Relaxed point defects in Pt3In5 (I4/m)

Each is one defect in a periodic cell, named by the atoms that it adds and removes. Nearby atoms may have rearranged, and its site needn't be the most stable one. Unless it was free, the lattice is the bulk crystal's, which may come from another functional.

One Pt vacancy (In30Pt17), relaxed in r2SCAN:
47
Lattice="0 10.118 0 5.059 -5.059 9.7356 20.236 0 19.4713" pbc="T T T"
In 1.016 2.018 1.62
Pt 2.056 4.083 3.237
In 5.059 0 4.868
In 4.015 2.976 4.936
In 2.976 6.103 4.936
Pt 5.059 5.059 6.489
In 5.059 0 8.102
In 7.077 4.043 8.116
In 6.075 7.077 8.116
In 8.061 1.036 8.155
Pt 10.118 0 9.736
Pt 6.043 2.028 9.736
Pt 8.09 6.043 9.736
In 9.082 -2.057 11.316
In 8.061 1.036 11.316
In 11.154 2.057 11.316
In 7.077 4.043 11.356
In 10.118 5.059 11.369
Pt 13.121 0.976 12.973
Pt 9.142 3.003 12.973
Pt 11.094 7.115 12.973
Pt 10.118 0 13.074
In 14.133 2.976 14.536
In 13.094 6.103 14.536
In 15.177 0 14.603
In 12.201 -1.044 14.671
In 11.162 2.083 14.671
Pt 15.177 5.059 16.133
Pt 14.201 -2.056 16.234
Pt 16.153 2.056 16.234
Pt 12.174 4.083 16.234
In 15.177 0 17.838
In 18.218 1.016 17.851
In 14.141 3.002 17.891
In 17.234 4.023 17.891
In 16.213 7.116 17.891
Pt 17.205 -0.984 19.471
Pt 19.252 3.031 19.471
In 19.22 -2.018 21.091
In 18.218 1.016 21.091
In 17.234 4.023 21.051
In 20.236 5.059 21.105
Pt 20.236 0 22.718
In 22.319 -1.044 24.271
In 21.28 2.083 24.271
Pt 23.239 0.976 25.97
In 24.279 3.041 27.587
